Relaxed structures: Pm-3m HoRh(110) on Fm-3m RbCl(110)

2 cells of HoRh(110) on 1 of RbCl(110), with [1-10] along [1-10]; the film is strained by −2.9% and −2.9% in the plane and +3.2% along its normal. The learned potential PET-MAD placed the film on the substrate, for up to three pairs of terminations. DFT then relaxed up to 6 Å on each side of the interface, with the rest of the substrate held and the rest of the film rigid, and the same atoms of each slab alone.

The interface (8 Cl, 10 Ho, 8 Rb and 10 Rh atoms), relaxed in r2SCAN+rVV10:
36
Lattice="4.634 0 0 0 6.5535 0 0 0 43.2" pbc="T T F"
Rb 2.311 3.276 6.866
Cl 2.326 6.552 6.859
Cl 4.631 3.28 9.05
Rb 0.005 0.005 9.081
Cl 2.317 0 11.427
Rb 2.317 3.277 11.427
Rb 0 0 13.744
Cl 0 3.277 13.744
Cl 2.317 0 16.061
Rb 2.317 3.277 16.061
Rb 0 0 18.378
Cl 0 3.277 18.378
Cl 2.45 6.533 20.713
Rb 2.116 3.256 20.753
Rb 0.352 6.516 23.09
Cl 4.085 3.235 23.18
Ho 3.508 3.21 25.845
Rh 1.125 1.551 26.472
Rh 1.126 4.866 26.474
Ho 3.419 6.486 26.455
Ho 1.137 3.207 28.653
Rh 3.447 1.594 28.751
Rh 3.447 4.821 28.75
Ho 1.123 6.484 28.802
Rh 1.132 1.568 31.19
Ho 3.449 3.207 31.19
Rh 1.132 4.845 31.19
Ho 3.449 6.483 31.19
Ho 1.133 3.206 33.669
Ho 1.133 6.483 33.669
Rh 3.449 1.568 33.759
Rh 3.449 4.845 33.759
Rh 1.132 1.569 35.952
Rh 1.132 4.846 35.952
Ho 3.451 3.208 36.259
Ho 3.451 6.485 36.259

The slab of Fm-3m RbCl(110) alone (8 Cl and 8 Rb atoms), relaxed in r2SCAN+rVV10:
16
Lattice="4.634 0 0 0 6.5535 0 0 0 30.24" pbc="T T F"
Rb 2.311 3.276 7.08
Cl 2.326 6.552 7.074
Rb 0.005 0.005 9.296
Cl 4.631 3.28 9.264
Cl 2.317 0 11.641
Rb 2.317 3.277 11.641
Rb 0 0 13.958
Cl 0 3.277 13.958
Cl 2.317 0 16.275
Rb 2.317 3.277 16.275
Rb 0 0 18.592
Cl 0 3.277 18.592
Cl 2.318 0 20.955
Rb 2.304 3.276 20.955
Rb 0.002 6.547 23.138
Cl 4.619 3.27 23.166

The strained slab of Pm-3m HoRh(110) alone (10 Ho and 10 Rh atoms), relaxed in r2SCAN+rVV10:
20
Lattice="4.634 0 0 0 6.5535 0 0 0 24" pbc="T T F"
Ho 3.399 3.192 7.012
Ho 3.399 6.469 7.012
Rh 1.082 1.554 7.32
Rh 1.082 4.83 7.32
Rh 3.399 1.553 9.508
Rh 3.399 4.83 9.508
Ho 1.082 3.191 9.553
Ho 1.082 6.468 9.553
Rh 1.081 1.553 11.998
Ho 3.398 3.192 11.998
Rh 1.081 4.83 11.998
Ho 3.398 6.468 11.998
Ho 1.082 3.191 14.477
Ho 1.082 6.468 14.477
Rh 3.398 1.553 14.567
Rh 3.398 4.83 14.567
Rh 1.081 1.554 16.76
Rh 1.081 4.831 16.76
Ho 3.401 3.193 17.067
Ho 3.401 6.47 17.067
